Relaxed surfaces of Ba3V4O13 (C2/c)

Miller indices refer to the conventional cell with roughly a = 16.1 Å, b = 8.9 Å, c = 10.2 Å, beta = 114.4°. A slab's termination, or an adsorbate's site, needn't be the most stable one. Unless it was free, the lattice is the bulk crystal's, which may come from another functional.

A (100) slab with H2O added as an adsorbate (6 Ba, 2 H, 27 O and 8 V atoms), relaxed in r2SCAN with the first 16 atoms held:
43
Lattice="8.8784 0 0 0 10.2428 0 0 0 21.8226" pbc="T T F"
Ba 1.584 0.746 6.972
Ba 7.287 5.867 6.97
O 3.93 1.886 7.077
O 4.939 7.003 7.08
O 6.076 3.558 7.338
O 2.794 8.677 7.337
O 7.82 0.786 7.462
O 1.05 5.906 7.462
O 0.856 3.187 7.779
O 8.015 8.309 7.777
V 4.613 3.087 7.966
O 3.479 4.435 7.967
V 4.257 8.207 7.965
O 5.392 9.554 7.961
V 1.702 4.578 8.239
V 7.168 9.7 8.236
O 1.456 0.267 9.424
O 7.423 5.403 9.443
Ba 7.846 2.559 9.631
O 4.965 2.563 9.654
Ba 1.008 7.671 9.66
O 3.906 7.682 9.657
O 1.452 4.85 9.884
O 7.414 9.968 9.884
V 1.721 0.54 11.062
V 7.173 5.644 11.094
O 3.492 0.676 11.329
V 4.596 2.05 11.342
O 5.402 5.823 11.364
V 4.252 7.162 11.35
O 0.887 1.954 11.53
O 8.06 6.996 11.587
O 7.792 4.279 11.843
O 1.065 9.471 11.844
O 6.059 1.601 11.989
O 2.785 6.689 11.97
O 3.887 3.246 12.212
O 4.914 8.371 12.236
Ba 1.553 4.423 12.382
Ba 7.283 9.477 12.407
H 8.866 1.733 12.994
H 7.454 2.093 13.414
O 8.232 1.61 13.737

A (100) slab with NH3 added as an adsorbate (6 Ba, 3 H, 1 N, 26 O and 8 V atoms), relaxed in r2SCAN with the first 16 atoms held:
44
Lattice="8.8784 0 0 0 10.2428 0 0 0 21.8226" pbc="T T F"
Ba 1.584 0.746 6.972
Ba 7.287 5.867 6.97
O 3.93 1.886 7.077
O 4.939 7.003 7.08
O 6.076 3.558 7.338
O 2.794 8.677 7.337
O 7.82 0.786 7.462
O 1.05 5.906 7.462
O 0.856 3.187 7.779
O 8.015 8.309 7.777
V 4.613 3.087 7.966
O 3.479 4.435 7.967
V 4.257 8.207 7.965
O 5.392 9.554 7.961
V 1.702 4.578 8.239
V 7.168 9.7 8.236
O 1.453 0.27 9.439
O 7.407 5.391 9.437
O 4.968 2.554 9.656
Ba 7.854 2.561 9.656
Ba 1.018 7.674 9.657
O 3.907 7.696 9.664
O 1.453 4.855 9.882
O 7.415 9.973 9.882
V 1.699 0.535 11.085
V 7.156 5.665 11.082
O 3.473 0.704 11.366
V 4.621 2.04 11.35
O 5.382 5.821 11.365
V 4.256 7.176 11.357
O 0.828 1.907 11.558
O 8.016 7.046 11.551
O 7.778 4.327 11.861
O 1.063 9.436 11.854
O 6.079 1.559 11.981
O 2.801 6.701 11.994
O 3.961 3.258 12.233
O 4.945 8.367 12.26
Ba 7.303 9.501 12.339
Ba 1.542 4.37 12.39
H 4.07 4.474 14.081
H 3.537 5.979 14.391
N 3.372 5.001 14.604
H 3.564 4.868 15.589

A (100) slab with NH3 added as an adsorbate (6 Ba, 3 H, 1 N, 26 O and 8 V atoms), relaxed in r2SCAN with the first 16 atoms held:
44
Lattice="8.8784 0 0 0 10.2428 0 0 0 21.8226" pbc="T T F"
Ba 1.584 0.746 6.972
Ba 7.287 5.867 6.97
O 3.93 1.886 7.077
O 4.939 7.003 7.08
O 6.076 3.558 7.338
O 2.794 8.677 7.337
O 7.82 0.786 7.462
O 1.05 5.906 7.462
O 0.856 3.187 7.779
O 8.015 8.309 7.777
V 4.613 3.087 7.966
O 3.479 4.435 7.967
V 4.257 8.207 7.965
O 5.392 9.554 7.961
V 1.702 4.578 8.239
V 7.168 9.7 8.236
O 1.445 0.276 9.439
O 7.396 5.391 9.439
O 4.967 2.551 9.655
Ba 7.855 2.563 9.657
Ba 1.016 7.671 9.662
O 3.913 7.697 9.663
O 1.449 4.853 9.882
O 7.413 9.972 9.883
V 1.692 0.538 11.086
V 7.147 5.663 11.084
V 4.615 2.035 11.347
O 3.468 0.699 11.362
O 5.372 5.816 11.374
V 4.249 7.174 11.355
O 8.004 7.046 11.549
O 0.828 1.911 11.562
O 7.779 4.328 11.862
O 1.054 9.439 11.853
O 6.072 1.557 11.984
O 2.785 6.706 11.974
O 3.949 3.253 12.227
O 4.935 8.36 12.267
Ba 7.293 9.499 12.341
Ba 1.545 4.37 12.394
H 4.115 4.629 13.989
H 3.537 6.112 14.327
N 3.418 5.127 14.542
H 3.657 4.996 15.516

A (100) slab (6 Ba, 26 O and 8 V atoms), relaxed in r2SCAN with the first 16 atoms held:
40
Lattice="8.8784 0 0 0 10.2428 0 0 0 21.8226" pbc="T T F"
Ba 1.584 0.746 6.972
Ba 7.287 5.867 6.97
O 3.93 1.886 7.077
O 4.939 7.003 7.08
O 6.076 3.558 7.338
O 2.794 8.677 7.337
O 7.82 0.786 7.462
O 1.05 5.906 7.462
O 0.856 3.187 7.779
O 8.015 8.309 7.777
V 4.613 3.087 7.966
O 3.479 4.435 7.967
V 4.257 8.207 7.965
O 5.392 9.554 7.961
V 1.702 4.578 8.239
V 7.168 9.7 8.236
O 1.451 0.273 9.436
O 7.418 5.391 9.433
O 4.962 2.56 9.658
Ba 7.85 2.561 9.659
Ba 1.021 7.683 9.658
O 3.909 7.687 9.66
O 1.452 4.852 9.884
O 7.415 9.974 9.882
V 1.702 0.545 11.081
V 7.167 5.667 11.078
O 5.39 5.809 11.349
O 3.479 0.689 11.351
V 4.613 2.038 11.351
V 4.257 7.158 11.353
O 0.855 1.936 11.544
O 8.014 7.058 11.538
O 7.819 4.339 11.856
O 1.051 9.457 11.855
O 6.076 1.567 11.98
O 2.794 6.685 11.979
O 3.93 3.24 12.238
O 4.941 8.357 12.244
Ba 1.58 4.377 12.348
Ba 7.286 9.5 12.345
